Relaxed structures: Fm-3m TaC(100) on P63/mmc Lu(10-11)

13 cells of TaC(100) on 6 of Lu(10-11), with [01-3] along [1-210]; the film is strained by +2.6% and −0.9% in the plane and +0.0% along its normal. The learned potential PET-MAD placed the film on the substrate, for up to three pairs of terminations. DFT then relaxed up to 6 Å on each side of the interface, with the rest of the substrate held and the rest of the film rigid, and the same atoms of each slab alone.

The strained slab of Fm-3m TaC(100) alone (78 C and 78 Ta atoms), relaxed in r2SCAN+rVV10:
156
Lattice="-6.9997 0 0 1.7499 -18.7354 0 0 0 25.6" pbc="T T F"
C -1.34 -18.479 7.204
C -4.167 -17.038 7.204
C 0.006 -15.596 7.204
C -2.821 -14.155 7.204
C -5.648 -12.714 7.204
C -1.475 -11.273 7.204
C -4.302 -9.832 7.204
C -0.129 -8.39 7.204
C -2.955 -6.949 7.204
C -5.782 -5.508 7.204
C -1.609 -4.067 7.204
C -4.436 -2.626 7.204
C -0.263 -1.184 7.204
Ta 0.746 -17.758 7.387
Ta -2.08 -16.317 7.387
Ta -4.907 -14.876 7.387
Ta -0.734 -13.435 7.387
Ta -3.561 -11.993 7.387
Ta 0.612 -10.552 7.387
Ta -2.215 -9.111 7.387
Ta -5.042 -7.67 7.387
Ta -0.869 -6.229 7.387
Ta -3.696 -4.787 7.387
Ta -6.523 -3.346 7.387
Ta -2.35 -1.905 7.387
Ta -5.176 -0.464 7.387
Ta -1.34 -18.478 9.515
C 0.746 -17.758 9.45
Ta -4.167 -17.037 9.515
C -2.081 -16.317 9.45
Ta 0.006 -15.596 9.515
C -4.907 -14.876 9.45
Ta -2.821 -14.155 9.515
C -0.734 -13.435 9.45
Ta -5.648 -12.714 9.515
C -3.561 -11.993 9.45
Ta -1.475 -11.273 9.515
C 0.612 -10.552 9.45
Ta -4.302 -9.831 9.515
C -2.215 -9.111 9.45
Ta -0.129 -8.39 9.515
C -5.042 -7.67 9.45
Ta -2.956 -6.949 9.515
C -0.869 -6.229 9.45
Ta -5.782 -5.508 9.515
C -3.696 -4.788 9.45
Ta -1.609 -4.066 9.515
C -6.523 -3.346 9.45
Ta -4.436 -2.625 9.515
C -2.35 -1.905 9.45
Ta -0.263 -1.184 9.515
C -5.176 -0.464 9.45
C -1.34 -18.471 11.714
Ta 0.746 -17.75 11.668
C -4.167 -17.029 11.714
Ta -2.081 -16.309 11.668
C 0.006 -15.588 11.714
Ta -4.907 -14.867 11.668
C -2.821 -14.147 11.714
Ta -0.734 -13.426 11.668
C -5.648 -12.706 11.714
Ta -3.561 -11.985 11.668
C -1.475 -11.265 11.714
Ta 0.612 -10.544 11.668
C -4.302 -9.823 11.714
Ta -2.215 -9.103 11.668
C -0.129 -8.382 11.714
Ta -5.042 -7.662 11.668
C -2.955 -6.941 11.714
Ta -0.869 -6.22 11.668
C -5.782 -5.5 11.714
Ta -3.696 -4.779 11.668
C -1.609 -4.059 11.714
Ta -6.523 -3.338 11.668
C -4.436 -2.618 11.714
Ta -2.35 -1.897 11.668
C -0.263 -1.176 11.714
Ta -5.177 -0.456 11.668
Ta -1.34 -18.478 13.908
C 0.746 -17.758 13.908
Ta -4.167 -17.037 13.908
C -2.08 -16.317 13.908
Ta 0.006 -15.596 13.908
C -4.907 -14.875 13.908
Ta -2.821 -14.155 13.908
C -0.734 -13.434 13.908
Ta -5.648 -12.713 13.908
C -3.561 -11.993 13.908
Ta -1.475 -11.272 13.908
C 0.612 -10.552 13.908
Ta -4.301 -9.831 13.908
C -2.215 -9.111 13.908
Ta -0.129 -8.39 13.908
C -5.042 -7.669 13.908
Ta -2.955 -6.949 13.908
C -0.869 -6.228 13.908
Ta -5.782 -5.508 13.908
C -3.696 -4.787 13.908
Ta -1.609 -4.066 13.908
C -6.523 -3.346 13.908
Ta -4.436 -2.625 13.908
C -2.35 -1.905 13.908
Ta -0.263 -1.184 13.908
C -5.176 -0.464 13.908
Ta 0.746 -17.757 16.076
Ta -2.081 -16.316 16.076
Ta -4.908 -14.875 16.076
Ta -0.735 -13.433 16.076
Ta -3.562 -11.992 16.076
Ta 0.611 -10.551 16.076
Ta -2.216 -9.11 16.076
Ta -5.042 -7.669 16.076
Ta -0.87 -6.228 16.076
Ta -3.696 -4.786 16.076
Ta -6.523 -3.345 16.076
Ta -2.35 -1.904 16.076
Ta -5.177 -0.463 16.076
C -1.341 -18.479 16.151
C -4.168 -17.038 16.151
C 0.005 -15.597 16.151
C -2.822 -14.156 16.151
C -5.649 -12.715 16.151
C -1.476 -11.273 16.151
C -4.303 -9.832 16.151
C -0.13 -8.391 16.151
C -2.957 -6.95 16.151
C -5.783 -5.509 16.151
C -1.611 -4.067 16.151
C -4.437 -2.626 16.151
C -0.264 -1.185 16.151
Ta -1.339 -18.475 18.205
Ta -4.166 -17.034 18.205
Ta 0.007 -15.593 18.205
Ta -2.82 -14.152 18.205
Ta -5.646 -12.71 18.205
Ta -1.473 -11.269 18.205
Ta -4.3 -9.828 18.205
Ta -0.128 -8.387 18.205
Ta -2.954 -6.946 18.205
Ta -5.781 -5.504 18.205
Ta -1.608 -4.063 18.205
Ta -4.435 -2.622 18.205
Ta -0.262 -1.181 18.205
C 0.748 -17.756 18.422
C -2.079 -16.315 18.422
C -4.906 -14.874 18.422
C -0.733 -13.433 18.422
C -3.56 -11.992 18.422
C 0.613 -10.55 18.422
C -2.214 -9.109 18.422
C -5.04 -7.668 18.422
C -0.867 -6.227 18.422
C -3.694 -4.786 18.422
C -6.521 -3.345 18.422
C -2.348 -1.903 18.422
C -5.175 -0.462 18.422
